Relaxed point defects in In2Cu2ZnS5 (C2221)

Each is one defect in a periodic cell, named by the atoms that it adds and removes. Nearby atoms may have rearranged, and its site needn't be the most stable one. Unless it was free, the lattice is the bulk crystal's, which may come from another functional.

Zn in place of one S atom (Cu16In16S39Zn9, charge +1, atomic moments summing to 0.7 μB), loosely relaxed in r2SCAN+rVV10:
80
Lattice="-10.9526 0 0 -5.4763 0 10.9286 -2.7382 13.7745 -5.4643" pbc="T T T"
In -13.731 12.379 -4.084
In -8.387 12.381 -4.097
S -6.714 13.729 -2.773
S -6.902 8.178 -2.664
S -12.132 13.724 -2.708
S -12.404 8.19 -2.647
S -4.099 10.97 -2.565
S -9.551 10.892 -2.466
In -8.161 4.232 -1.432
In -2.753 4.164 -1.366
Zn -10.955 6.886 -1.361
Zn -5.444 6.89 -1.369
Cu -13.671 9.592 -1.357
Cu -5.475 12.386 -1.392
Cu -8.146 9.522 -1.303
Cu -10.895 12.342 -1.333
S -6.81 10.985 -0.151
S -9.501 8.181 -0.054
S -3.99 8.188 -0.073
S -12.326 10.997 -0.139
S -15.221 13.77 -0.019
S -9.562 2.806 0.088
S -4.116 2.753 0.127
S -12.226 5.546 0.07
S -6.744 5.579 0.072
Cu -5.428 4.184 1.327
Cu -2.763 1.379 1.373
Cu -10.927 4.166 1.363
Zn -13.652 6.874 1.373
Zn -8.195 6.877 1.372
In -10.939 9.606 1.369
In -5.449 9.562 1.354
In -13.667 12.418 1.374
In -8.197 12.362 1.362
Cu -8.469 1.62 1.613
S -12.314 2.766 2.552
S -6.806 2.799 2.564
S -4.171 5.575 2.647
S -9.646 5.565 2.654
S -12.383 8.211 2.808
S -6.908 8.202 2.812
S -15.028 10.976 2.895
S -9.575 11.008 2.909
Cu -16.68 12.15 3.868
In -10.952 1.413 4.11
In -5.445 1.362 4.088
In -13.675 4.182 4.083
In -8.188 4.203 4.105
Zn -10.929 6.906 4.086
Zn -5.452 6.889 4.094
Cu -13.636 9.595 4.13
Cu -8.202 9.596 4.091
Cu -10.991 12.387 4.083
S -12.35 11.032 5.334
S -14.965 8.206 5.383
S -9.498 8.223 5.39
S -17.79 10.956 5.377
S -6.988 0.001 5.489
S -12.234 5.594 5.508
S -6.75 5.588 5.538
S -9.751 13.768 5.46
S -9.552 2.786 5.609
S -4.111 2.791 5.597
Cu -13.654 1.44 6.794
Cu -8.206 1.39 6.845
Cu -10.895 4.242 6.766
Cu -5.465 4.19 6.813
Zn -13.687 6.882 6.818
Zn -8.207 6.898 6.823
In -10.978 9.618 6.82
In -16.373 9.552 6.896
S -12.298 2.885 7.927
S -6.831 2.801 8.023
S -15.147 5.591 8.108
S -9.636 5.585 8.117
S -14.856 0.049 8.193
S -9.449 0.049 8.22
In -11.099 1.412 9.555
In -5.52 1.396 9.551
Zn -12.901 0.015 10.917

Zn in place of one S atom (Cu16In16S39Zn9, charge -1, atomic moments summing to 0.6 μB), relaxed in r2SCAN+rVV10:
80
Lattice="-10.9526 0 0 -5.4763 0 10.9286 -2.7382 13.7745 -5.4643" pbc="T T T"
In -13.771 12.386 -4.173
In -8.207 12.396 -4.135
S -12.384 8.196 -2.691
S -6.914 8.203 -2.694
S -12.215 13.679 -2.706
S -6.688 13.77 -2.742
S -9.566 10.98 -2.613
S -4.106 10.977 -2.583
In -2.708 4.13 -1.431
Zn -10.91 6.866 -1.44
Zn -5.417 6.945 -1.413
Cu -13.651 9.602 -1.414
Cu -8.204 9.584 -1.396
Cu -10.92 12.339 -1.372
Cu -5.473 12.373 -1.375
In -8.316 4.105 -1.105
S -12.32 10.99 -0.172
S -6.857 10.982 -0.182
S -9.503 8.196 -0.114
S -3.973 8.241 -0.094
S -12.228 5.564 0.037
S -6.65 5.695 0.043
S -9.75 13.77 -0.03
S -4.109 2.787 0.126
Zn -9.599 2.74 0.677
Cu -2.745 1.358 1.302
Cu -5.463 4.219 1.302
Zn -13.69 6.878 1.335
Zn -8.137 6.921 1.295
In -10.953 9.577 1.326
In -5.474 9.597 1.332
In -13.715 12.395 1.325
In -8.205 12.402 1.366
Cu -7.97 1.144 1.672
Cu -11.14 4.423 1.65
S -12.373 2.78 2.556
S -6.773 2.807 2.572
S -4.174 5.582 2.644
S -9.607 5.679 2.678
S -12.402 8.193 2.779
S -6.914 8.225 2.802
S -9.593 10.961 2.847
S -15.065 10.991 2.859
Cu -13.744 9.545 4.048
Cu -11.065 12.282 3.995
Cu -16.457 12.397 4.032
In -10.95 1.414 4.074
In -5.431 1.396 4.133
In -13.723 4.181 4.118
In -8.228 4.165 4.074
Zn -10.96 6.937 4.116
Zn -5.483 6.886 4.077
Cu -8.21 9.61 4.087
S -12.395 10.928 5.273
S -17.795 11.004 5.286
S -12.503 0.029 5.436
S -14.988 8.172 5.38
S -9.493 8.226 5.389
S -9.912 13.625 5.408
S -6.757 5.55 5.513
S -12.227 5.573 5.51
S -9.593 2.789 5.608
S -4.104 2.796 5.659
Cu -8.209 1.385 6.816
Cu -10.95 4.19 6.836
Zn -13.692 6.845 6.834
Zn -8.195 6.876 6.796
In -16.429 9.602 6.794
In -10.965 9.617 6.814
Cu -13.665 1.401 6.872
Cu -5.498 4.181 6.873
S -6.828 2.722 8.035
S -12.347 2.859 8.038
S -15.098 5.554 8.115
S -9.629 5.586 8.099
S -14.941 0.011 8.174
S -9.464 0.001 8.161
In -10.989 1.454 9.491
In -16.372 1.432 9.807
S -12.502 0.014 10.892

Zn in place of one S atom (Cu16In16S39Zn9, charge -3, atomic moments summing to 0.7 μB), loosely relaxed in r2SCAN+rVV10:
80
Lattice="-10.9526 0 0 -5.4763 0 10.9286 -2.7382 13.7745 -5.4643" pbc="T T T"
S -4.294 13.764 -5.451
Zn -10.136 13.765 -5.45
In -8.307 12.366 -4.28
In -13.674 12.739 -3.774
S -11.298 13.615 -3.462
S -6.726 13.711 -2.765
S -12.413 8.189 -2.62
S -6.891 8.184 -2.626
S -9.433 10.801 -2.571
S -4.128 10.993 -2.512
Cu -10.836 12.271 -1.544
In -8.239 4.14 -1.381
In -2.695 4.138 -1.392
Zn -5.468 6.836 -1.378
Zn -10.958 6.877 -1.364
Cu -13.707 9.593 -1.324
Cu -5.56 12.346 -1.296
Cu -8.1 9.561 -1.215
S -12.335 11.072 -0.207
S -9.514 8.165 -0.057
S -4.077 8.187 -0.06
S -9.837 2.872 -0.02
S -6.99 11.118 0.026
S -12.288 5.611 0.068
S -6.804 5.576 0.072
S -15.36 13.749 0.134
S -4.048 2.864 0.184
Cu -5.41 4.276 1.328
In -5.572 9.628 1.325
In -10.954 9.659 1.309
Cu -2.755 1.392 1.394
Cu -8.425 1.986 1.434
Cu -11.036 4.198 1.393
Zn -13.731 6.884 1.385
Zn -8.241 6.862 1.398
In -13.728 12.438 1.406
In -8.285 12.807 1.66
S -12.38 2.822 2.616
S -6.764 2.932 2.606
S -9.679 5.544 2.675
S -4.175 5.589 2.731
S -12.37 8.18 2.75
S -6.946 8.183 2.819
S -14.975 10.809 2.874
S -9.622 10.942 2.872
In -11.025 0.979 3.81
In -5.519 1.308 4.077
Zn -10.975 6.875 4.083
Zn -5.512 6.881 4.12
Cu -8.284 9.551 4.091
Cu -16.613 11.752 4.066
Cu -10.959 12.364 4.086
In -13.718 4.102 4.181
In -8.3 4.108 4.165
Cu -13.614 9.47 4.159
S -7.174 0.004 5.33
S -12.26 10.89 5.3
S -9.532 8.134 5.413
S -15.027 8.186 5.42
S -9.752 2.641 5.462
S -6.793 5.539 5.547
S -12.282 5.602 5.54
S -7.095 10.884 5.505
S -4.112 2.658 5.7
Cu -10.888 4.195 6.702
Cu -8.32 1.39 6.777
Cu -5.475 4.137 6.819
Zn -13.704 6.912 6.862
Zn -8.197 6.88 6.851
In -16.456 9.628 6.871
In -10.901 9.611 6.868
Cu -13.598 1.409 7.07
S -6.889 2.757 7.98
S -12.194 2.929 8.061
S -15.156 5.577 8.105
S -9.638 5.551 8.103
S -9.474 0.041 8.258
S -14.088 0.113 8.967
In -5.488 1.029 9.264
In -11.048 1.386 9.785

Zn in place of one Cu atom (Cu15In16S40Zn9, charge +1), relaxed in r2SCAN+rVV10:
80
Lattice="-10.9526 0 0 -5.4763 0 10.9286 -2.7382 13.7745 -5.4643" pbc="T T T"
S -4.273 13.769 -5.462
In -13.691 12.367 -4.1
In -8.214 12.377 -4.101
S -12.403 8.197 -2.663
S -6.925 8.197 -2.66
S -12.158 13.769 -2.736
S -6.674 13.769 -2.735
S -9.579 10.984 -2.571
S -4.102 10.978 -2.573
In -8.184 4.217 -1.4
In -2.774 4.153 -1.4
Zn -10.926 6.918 -1.401
Zn -5.478 6.899 -1.367
Cu -13.683 9.59 -1.366
Cu -8.208 9.59 -1.369
Cu -10.944 12.377 -1.364
Cu -5.466 12.371 -1.367
S -12.325 10.994 -0.165
S -6.845 10.988 -0.166
S -9.507 8.204 -0.078
S -4.024 8.201 -0.079
S -7.016 -0.001 0.003
S -12.259 5.587 0.05
S -9.566 2.773 0.127
S -6.76 5.573 0.075
S -4.116 2.79 0.156
Cu -2.76 1.378 1.339
Zn -8.191 6.911 1.336
Cu -8.206 1.383 1.385
Zn -10.954 4.176 1.366
Cu -5.48 4.178 1.364
Zn -13.716 6.907 1.386
In -10.955 9.614 1.362
In -5.478 9.604 1.363
In -13.691 12.375 1.37
In -8.212 12.376 1.362
S -12.341 2.77 2.599
S -6.842 2.788 2.57
S -4.196 5.574 2.65
S -9.643 5.587 2.674
S -17.631 13.773 2.732
S -12.399 8.2 2.802
S -6.929 8.201 2.803
S -15.06 10.985 2.894
S -9.581 10.988 2.89
In -10.923 1.359 4.128
In -5.471 1.38 4.093
In -13.726 4.216 4.13
In -8.183 4.153 4.128
Zn -10.98 6.913 4.122
Zn -5.484 6.895 4.092
Cu -13.691 9.588 4.097
Cu -8.218 9.591 4.094
Cu -16.43 12.373 4.102
Cu -10.956 12.374 4.095
S -17.802 10.982 5.299
S -12.326 10.987 5.298
S -14.984 8.197 5.381
S -9.506 8.2 5.384
S -12.489 -0.001 5.466
S -7.005 0.002 5.464
S -12.24 5.572 5.547
S -6.768 5.58 5.535
S -9.59 2.794 5.637
S -4.107 2.781 5.618
Cu -13.693 1.39 6.831
Cu -8.214 1.388 6.829
Cu -10.959 4.182 6.845
Cu -5.475 4.183 6.811
Zn -13.694 6.895 6.824
Zn -8.219 6.886 6.824
In -16.426 9.601 6.826
In -10.958 9.602 6.828
S -12.324 2.782 8.041
S -6.841 2.796 8.021
S -15.143 5.573 8.106
S -9.667 5.583 8.12
S -9.422 0.002 8.196
In -5.508 1.357 9.527
In -10.959 1.38 9.564

Zn in place of one In atom (Cu16In15S40Zn9, charge -1), loosely relaxed in r2SCAN+rVV10:
80
Lattice="-10.9526 0 0 -5.4763 0 10.9286 -2.7382 13.7745 -5.4643" pbc="T T T"
S -4.201 13.696 -5.386
Zn -13.694 12.38 -4.099
In -8.214 12.376 -4.098
S -12.227 13.696 -2.816
S -12.401 8.198 -2.665
S -6.895 8.222 -2.678
S -9.581 10.979 -2.574
S -4.027 11.062 -2.644
In -8.223 4.177 -1.365
In -2.734 4.17 -1.371
Zn -10.954 6.896 -1.38
Zn -5.481 6.894 -1.378
Cu -13.71 9.615 -1.405
Cu -8.198 9.592 -1.371
Cu -10.985 12.388 -1.406
Cu -5.433 12.366 -1.401
S -12.33 10.984 -0.161
S -6.834 11 -0.172
S -9.501 8.203 -0.08
S -4.027 8.208 -0.089
S -9.759 13.765 -0.016
S -12.242 5.576 0.066
S -6.765 5.575 0.07
S -9.585 2.789 0.154
S -4.091 2.779 0.167
Cu -2.707 1.354 1.347
Cu -8.249 1.358 1.38
Cu -10.955 4.18 1.365
Cu -5.477 4.172 1.365
Zn -13.695 6.887 1.353
Zn -8.213 6.889 1.366
In -10.955 9.608 1.361
In -5.477 9.606 1.36
In -13.688 12.388 1.368
In -8.213 12.387 1.358
S -12.321 2.788 2.576
S -6.86 2.779 2.566
S -3.945 -0.001 2.734
S -9.662 5.578 2.658
S -4.186 5.577 2.656
S -12.145 13.767 2.746
S -12.406 8.201 2.802
S -6.927 8.207 2.81
S -15.07 10.999 2.898
S -9.574 10.983 2.885
In -10.922 1.327 4.033
In -5.483 1.388 4.091
In -13.685 4.176 4.096
In -8.223 4.169 4.098
Zn -10.957 6.896 4.1
Zn -5.479 6.893 4.099
Cu -13.703 9.591 4.1
Cu -8.19 9.615 4.133
Cu -16.468 12.369 4.125
Cu -10.91 12.388 4.13
S -12.322 10.982 5.299
S -15.009 8.217 5.4
S -9.51 8.202 5.386
S -17.88 11.068 5.368
S -12.48 0.007 5.464
S -12.251 5.582 5.54
S -6.77 5.564 5.538
S -9.599 2.764 5.6
S -4.113 2.79 5.618
Cu -13.689 1.397 6.83
Cu -8.213 1.39 6.83
Cu -10.95 4.175 6.815
Cu -5.48 4.175 6.843
Zn -13.69 6.919 6.829
Zn -8.219 6.889 6.824
In -16.491 9.663 6.804
In -10.888 9.669 6.855
S -12.316 2.794 8.042
S -6.829 2.765 8.06
S -15.13 5.582 8.115
S -9.66 5.567 8.118
S -14.903 0.01 8.191
In -5.505 1.329 9.624
In -10.942 1.391 9.566
S -12.483 0 10.921

In in place of one S atom (Cu16In17S39Zn8, charge +1), relaxed in r2SCAN+rVV10:
80
Lattice="-10.9526 0 0 -5.4763 0 10.9286 -2.7382 13.7745 -5.4643" pbc="T T T"
In -13.75 12.38 -4.072
In -8.362 12.267 -3.963
S -6.683 13.723 -2.759
S -6.889 8.167 -2.656
S -12.168 13.736 -2.69
S -12.41 8.18 -2.636
S -4.103 10.961 -2.552
S -9.581 10.805 -2.374
In -8.155 4.245 -1.45
In -2.726 4.191 -1.364
Zn -10.948 6.887 -1.354
Zn -5.434 6.883 -1.365
Cu -5.461 12.382 -1.375
Cu -8.114 9.472 -1.255
Cu -13.671 9.59 -1.349
Cu -10.92 12.349 -1.346
S -3.99 8.187 -0.067
S -12.338 10.999 -0.13
S -6.8 10.972 -0.145
S -9.497 8.147 -0.022
S -15.222 13.764 0.011
S -9.584 2.824 0.058
S -4.088 2.758 0.102
S -12.214 5.557 0.09
S -6.736 5.57 0.071
Cu -5.412 4.167 1.308
In -8.218 12.356 1.333
Cu -2.757 1.385 1.377
Cu -10.927 4.158 1.37
Zn -13.657 6.875 1.382
Zn -8.181 6.855 1.386
In -10.939 9.6 1.359
In -5.441 9.56 1.367
In -13.661 12.419 1.401
Cu -8.574 1.692 1.665
S -6.814 2.79 2.542
S -12.321 2.768 2.56
S -4.18 5.569 2.641
S -9.646 5.558 2.656
S -12.396 8.23 2.803
S -6.902 8.196 2.815
S -15.038 10.983 2.92
S -9.582 11.008 2.899
Cu -16.778 12.087 3.819
In -10.978 1.42 4.141
In -5.44 1.359 4.066
In -13.679 4.192 4.086
In -8.178 4.202 4.097
Zn -10.926 6.931 4.058
Zn -5.442 6.89 4.096
Cu -13.632 9.611 4.148
Cu -8.207 9.595 4.074
Cu -10.99 12.376 4.084
S -14.965 8.215 5.385
S -9.482 8.212 5.378
S -17.823 10.934 5.394
S -12.328 11.021 5.364
S -6.991 0.004 5.457
S -12.234 5.635 5.473
S -6.741 5.584 5.534
S -9.757 13.766 5.46
S -9.539 2.792 5.605
S -4.116 2.788 5.587
Cu -10.853 4.3 6.698
Cu -13.662 1.435 6.815
Cu -8.192 1.39 6.828
Cu -5.453 4.19 6.809
Zn -13.681 6.89 6.816
Zn -8.197 6.892 6.819
In -10.953 9.588 6.822
In -16.379 9.544 6.906
S -12.318 2.98 7.831
S -6.834 2.811 8.01
S -15.151 5.604 8.1
S -9.626 5.589 8.11
S -14.886 0.044 8.176
S -9.419 0.055 8.213
In -11.082 1.528 9.427
In -5.543 1.391 9.539
In -12.831 0.023 10.918

In in place of one S atom (Cu16In17S39Zn8, charge +3), relaxed in r2SCAN+rVV10:
80
Lattice="-10.9526 0 0 -5.4763 0 10.9286 -2.7382 13.7745 -5.4643" pbc="T T T"
S -4.306 13.751 -5.452
In -13.778 12.354 -4.057
In -8.178 12.319 -4.027
S -12.169 13.705 -2.68
S -6.672 13.767 -2.715
S -12.406 8.184 -2.633
S -6.925 8.171 -2.648
S -9.554 10.944 -2.502
S -4.125 10.941 -2.544
In -8.177 4.246 -1.387
Zn -10.955 6.879 -1.352
Zn -5.46 6.883 -1.357
Cu -5.464 12.376 -1.362
In -2.728 4.211 -1.347
Cu -8.182 9.534 -1.319
Cu -13.687 9.57 -1.348
Cu -10.92 12.319 -1.327
S -6.821 10.972 -0.165
S -9.508 8.185 -0.062
S -3.986 8.16 -0.07
S -12.328 10.967 -0.142
S -15.239 13.763 0.003
S -9.75 13.751 0.023
S -9.599 2.783 0.096
S -12.205 5.545 0.102
S -6.747 5.573 0.097
S -4.095 2.776 0.182
In -5.468 9.518 1.335
In -8.232 12.314 1.34
Cu -2.739 1.388 1.401
Cu -10.915 4.163 1.392
Cu -5.45 4.182 1.361
Zn -13.667 6.85 1.396
Zn -8.208 6.882 1.378
In -10.957 9.568 1.383
In -13.698 12.361 1.351
Cu -8.561 1.684 1.717
S -12.313 2.776 2.577
S -6.831 2.799 2.595
S -9.653 5.57 2.669
S -4.186 5.559 2.67
S -12.148 13.744 2.723
S -12.392 8.18 2.827
S -6.913 8.191 2.823
S -15.045 10.936 2.887
S -9.576 10.971 2.908
Cu -16.759 12.05 3.786
In -10.974 1.425 4.144
In -5.472 1.374 4.131
In -13.689 4.186 4.108
In -8.211 4.224 4.141
Zn -10.935 6.888 4.119
Zn -5.461 6.885 4.109
Cu -13.645 9.571 4.125
Cu -8.192 9.587 4.1
Cu -10.969 12.346 4.09
S -12.327 10.98 5.31
S -14.963 8.193 5.393
S -9.479 8.206 5.396
S -17.803 10.954 5.401
S -9.566 2.776 5.645
S -4.122 2.79 5.633
S -12.237 5.565 5.551
S -6.747 5.581 5.563
Cu -13.684 1.426 6.797
Cu -8.2 1.374 6.84
Cu -10.948 4.189 6.825
Cu -5.483 4.184 6.837
Zn -13.696 6.869 6.832
Zn -8.206 6.882 6.842
In -10.962 9.552 6.835
In -16.373 9.522 6.899
S -12.331 2.802 7.999
S -6.863 2.796 8.034
S -15.151 5.569 8.123
S -9.658 5.568 8.129
S -14.9 0.023 8.177
In -5.569 1.373 9.544
In -10.856 1.482 9.466
In -13.046 0.024 10.908

In in place of one S atom (Cu16In17S39Zn8, charge -1), loosely relaxed in r2SCAN+rVV10:
80
Lattice="-10.9526 0 0 -5.4763 0 10.9286 -2.7382 13.7745 -5.4643" pbc="T T T"
In -8.319 12.528 -4.203
In -13.637 12.415 -4.108
S -12.363 8.191 -2.653
S -6.87 8.178 -2.668
S -6.586 13.734 -2.711
S -4.034 10.983 -2.581
S -9.512 10.915 -2.487
In -8.136 4.174 -1.444
In -2.719 4.157 -1.363
Zn -10.924 6.885 -1.365
Zn -5.435 6.888 -1.367
Cu -13.648 9.576 -1.362
Cu -10.912 12.323 -1.374
Cu -5.42 12.332 -1.357
Cu -8.159 9.517 -1.341
S -6.808 10.951 -0.176
S -9.478 8.166 -0.05
S -4.006 8.215 -0.07
S -12.316 10.983 -0.14
S -4.048 2.787 0.139
S -9.673 2.952 0.108
S -12.249 5.61 0.069
S -6.734 5.567 0.058
S -15.227 13.729 0.069
In -8.305 12.338 1.22
Cu -5.412 4.176 1.312
Cu -2.722 1.39 1.372
Cu -11.006 4.257 1.419
Zn -8.183 6.85 1.353
Zn -13.69 6.89 1.367
In -10.952 9.57 1.352
In -5.449 9.606 1.38
In -13.606 12.422 1.426
Cu -8.635 1.79 1.727
S -6.804 2.8 2.542
S -12.31 2.791 2.602
S -6.778 13.75 2.567
S -9.636 5.584 2.673
S -4.184 5.586 2.654
S -12.403 8.202 2.806
S -6.895 8.171 2.791
S -9.482 0.029 2.869
S -15.028 10.993 2.931
S -9.574 10.971 2.852
Cu -16.869 12.02 3.722
In -5.399 1.344 4.037
Cu -8.266 9.506 4.031
In -13.696 4.193 4.098
In -8.18 4.183 4.1
Zn -10.956 6.896 4.09
Zn -5.45 6.896 4.116
Cu -10.938 12.37 4.078
In -11.021 1.428 4.224
Cu -13.635 9.605 4.151
S -17.889 10.824 5.336
S -12.266 10.989 5.328
S -7.034 0.05 5.393
S -14.959 8.206 5.395
S -9.505 8.162 5.397
S -12.242 5.595 5.511
S -6.733 5.57 5.542
S -9.717 13.769 5.46
S -9.551 2.83 5.639
S -4.107 2.786 5.595
Cu -13.656 1.44 6.842
Cu -8.169 1.438 6.828
Cu -5.434 4.188 6.83
Cu -10.906 4.262 6.801
Zn -13.667 6.895 6.827
Zn -8.172 6.891 6.831
In -10.925 9.63 6.828
In -16.347 9.62 6.894
S -12.261 2.862 7.943
S -6.786 2.8 8.045
S -15.114 5.593 8.113
S -9.61 5.595 8.126
S -9.339 0.046 8.186
In -5.437 1.362 9.561
In -11.066 1.269 9.674
In -13.254 -0.001 10.924

In in place of one S atom (Cu16In17S39Zn8, charge -3), loosely relaxed in r2SCAN+rVV10:
80
Lattice="-10.9526 0 0 -5.4763 0 10.9286 -2.7382 13.7745 -5.4643" pbc="T T T"
S -4.299 13.686 -5.426
In -13.637 12.436 -4.038
In -8.215 12.454 -4.028
S -12.417 8.238 -2.682
S -6.845 8.102 -2.56
S -9.55 10.937 -2.555
S -4.154 11.062 -2.575
In -2.624 4.195 -1.471
In -8.292 4.286 -1.376
Zn -5.203 6.729 -1.353
Zn -10.947 6.927 -1.366
Cu -13.672 9.697 -1.43
Cu -10.923 12.384 -1.411
Cu -5.62 12.434 -1.405
Cu -8.209 9.489 -1.332
S -6.849 10.937 -0.158
S -12.323 11.046 -0.171
S -3.898 8.293 -0.081
S -15.229 13.716 -0.06
S -3.832 2.633 0.015
S -9.801 2.726 0.049
S -9.546 8.196 0.017
S -12.22 5.582 0.07
S -9.766 13.657 0.076
In -6.628 5.584 0.341
Cu -8.236 1.49 1.184
Cu -10.959 4.178 1.404
Zn -13.606 6.947 1.35
In -5.502 9.509 1.354
In -10.975 9.649 1.367
In -8.224 12.325 1.367
In -13.711 12.397 1.372
Cu -2.726 1.255 1.512
Cu -4.78 4.03 1.45
Zn -8.358 6.818 1.597
S -6.857 3.297 1.67
S -12.331 2.757 2.605
S -9.324 0.098 2.706
S -4 5.643 2.739
S -17.654 13.712 2.729
S -12.217 13.751 2.784
S -4.159 0.142 2.869
S -9.756 5.462 2.872
S -12.355 8.225 2.853
S -6.954 8.33 2.945
S -15.066 10.95 2.858
S -9.609 10.981 2.941
In -7.989 3.858 3.945
In -10.93 1.393 4.124
In -5.963 1.767 4.073
Zn -5.487 6.911 4.064
Cu -13.697 9.601 4.105
Cu -16.412 12.341 4.079
Cu -11.023 12.34 4.131
In -13.619 4.142 4.217
Zn -10.966 6.865 4.2
Cu -8.243 9.674 4.224
S -6.775 5.563 5.4
S -14.964 8.198 5.396
S -9.532 8.242 5.442
S -17.777 11.03 5.371
S -12.378 10.98 5.378
S -15.219 13.743 5.432
S -4.087 2.742 5.605
S -9.635 2.776 5.645
S -12.26 5.604 5.665
Cu -5.511 4.156 6.691
Zn -8.122 6.885 6.719
Cu -13.729 1.295 6.763
Cu -8.301 1.308 6.788
In -16.4 9.592 6.827
Cu -11.005 4.118 6.882
Zn -13.744 6.884 6.93
In -11.006 9.585 6.905
S -6.853 2.729 7.907
S -12.412 2.694 7.975
S -9.52 5.534 7.97
S -15.322 5.613 8.024
In -5.586 1.315 9.492
In -11.018 1.476 9.551

In in place of one S atom (Cu16In17S39Zn8, charge +2, atomic moments summing to 0.7 μB), loosely relaxed in r2SCAN+rVV10:
80
Lattice="-10.9526 0 0 -5.4763 0 10.9286 -2.7382 13.7745 -5.4643" pbc="T T T"
In -13.752 12.378 -4.074
In -8.258 12.271 -3.974
S -6.903 8.173 -2.66
S -12.166 13.73 -2.684
S -6.672 13.75 -2.738
S -12.408 8.185 -2.64
S -4.105 10.96 -2.558
S -9.567 10.862 -2.426
In -2.727 4.201 -1.37
In -8.164 4.254 -1.435
Zn -10.951 6.886 -1.36
Zn -5.442 6.888 -1.367
Cu -13.671 9.589 -1.354
Cu -5.455 12.381 -1.372
Cu -8.135 9.505 -1.279
Cu -10.913 12.344 -1.34
S -6.804 10.982 -0.152
S -3.985 8.183 -0.077
S -12.331 10.992 -0.141
S -9.503 8.173 -0.047
S -15.229 13.771 0.002
S -9.736 13.773 0.005
S -9.582 2.815 0.066
S -4.087 2.777 0.134
S -12.212 5.555 0.085
S -6.74 5.577 0.074
Cu -5.429 4.181 1.325
In -5.446 9.547 1.349
In -8.221 12.346 1.336
Cu -2.751 1.389 1.379
Cu -10.92 4.161 1.367
Zn -13.656 6.874 1.38
Zn -8.19 6.876 1.376
In -10.946 9.596 1.366
In -13.675 12.401 1.372
Cu -8.569 1.689 1.677
S -12.314 2.776 2.558
S -6.82 2.796 2.554
S -4.178 5.573 2.646
S -9.645 5.565 2.651
S -12.391 8.214 2.81
S -6.905 8.201 2.813
S -15.04 10.973 2.904
S -9.577 10.999 2.903
Cu -16.77 12.084 3.804
In -10.976 1.429 4.137
In -5.455 1.376 4.094
In -13.681 4.192 4.087
In -8.187 4.217 4.107
Zn -10.93 6.91 4.074
Zn -5.45 6.89 4.093
Cu -13.637 9.6 4.134
Cu -8.198 9.597 4.085
Cu -10.982 12.377 4.082
S -12.322 11.008 5.332
S -14.963 8.208 5.382
S -9.484 8.211 5.378
S -17.809 10.946 5.393
S -12.238 5.607 5.501
S -6.744 5.589 5.539
S -9.76 13.766 5.463
S -9.547 2.792 5.609
S -4.116 2.797 5.599
Cu -10.89 4.263 6.738
Cu -13.673 1.441 6.799
Cu -8.187 1.401 6.824
Cu -5.464 4.194 6.809
Zn -13.689 6.884 6.818
Zn -8.201 6.893 6.821
In -10.952 9.579 6.824
In -16.377 9.533 6.898
S -12.315 2.914 7.888
S -6.835 2.811 8.016
S -15.153 5.593 8.102
S -9.638 5.587 8.112
S -14.887 0.043 8.17
S -9.406 0.029 8.186
In -10.966 1.528 9.428
In -5.545 1.39 9.539
In -12.914 0.019 10.918

In in place of one S atom (Cu16In17S39Zn8, charge -2, atomic moments summing to 0.6 μB), relaxed in r2SCAN+rVV10:
80
Lattice="-10.9526 0 0 -5.4763 0 10.9286 -2.7382 13.7745 -5.4643" pbc="T T T"
S -4.32 13.72 -5.429
In -13.658 12.449 -4.055
In -8.209 12.46 -4.025
S -12.396 8.202 -2.662
S -6.882 8.152 -2.589
S -9.557 10.957 -2.557
S -4.13 11.039 -2.578
In -8.177 4.177 -1.485
In -2.634 4.193 -1.453
Zn -10.919 6.886 -1.355
Zn -5.28 6.867 -1.386
Cu -13.671 9.654 -1.423
Cu -10.943 12.381 -1.407
Cu -5.612 12.407 -1.429
Cu -8.225 9.526 -1.329
S -6.844 10.94 -0.156
S -12.321 11.007 -0.177
S -3.922 8.273 -0.064
S -15.215 13.692 -0.091
S -3.928 2.691 0.025
S -9.774 2.765 -0.002
S -9.521 8.19 0.006
S -12.225 5.578 0.079
S -9.778 13.639 0.081
In -6.69 5.541 0.296
Cu -8.26 1.511 1.194
Cu -10.932 4.181 1.393
Zn -13.607 6.936 1.364
In -5.486 9.549 1.37
In -10.968 9.635 1.376
In -8.223 12.319 1.371
In -13.7 12.383 1.356
Cu -2.77 1.317 1.483
Cu -4.857 3.978 1.559
Zn -8.318 6.945 1.647
S -6.986 3.386 1.717
S -12.323 2.776 2.588
S -9.334 0.093 2.7
S -4.021 5.633 2.746
S -17.656 13.707 2.734
S -9.714 5.507 2.824
S -12.192 13.737 2.766
S -4.135 0.14 2.868
S -12.37 8.23 2.854
S -15.059 10.973 2.876
S -9.597 10.961 2.947
S -6.908 8.321 2.97
In -7.995 3.922 3.975
In -10.937 1.39 4.102
In -5.967 1.728 4.086
Zn -5.459 6.897 4.12
Cu -13.704 9.604 4.113
Cu -11 12.335 4.127
Cu -16.409 12.353 4.101
In -13.623 4.121 4.223
Zn -10.963 6.874 4.17
Cu -8.243 9.653 4.227
S -14.957 8.207 5.417
S -9.527 8.221 5.446
S -17.785 11.027 5.368
S -12.378 10.991 5.367
S -6.768 5.552 5.454
S -15.225 13.765 5.457
S -4.087 2.727 5.62
S -9.594 2.781 5.598
S -12.244 5.602 5.638
Cu -13.748 1.24 6.726
Cu -5.488 4.135 6.737
Cu -8.293 1.31 6.779
Cu -10.958 4.122 6.849
Zn -8.148 6.873 6.764
In -16.41 9.598 6.845
Zn -13.731 6.873 6.913
In -10.992 9.607 6.877
S -12.347 2.623 7.883
S -6.875 2.734 7.918
S -9.582 5.549 8.036
S -15.261 5.579 8.049
In -5.588 1.316 9.486
In -11.006 1.414 9.528
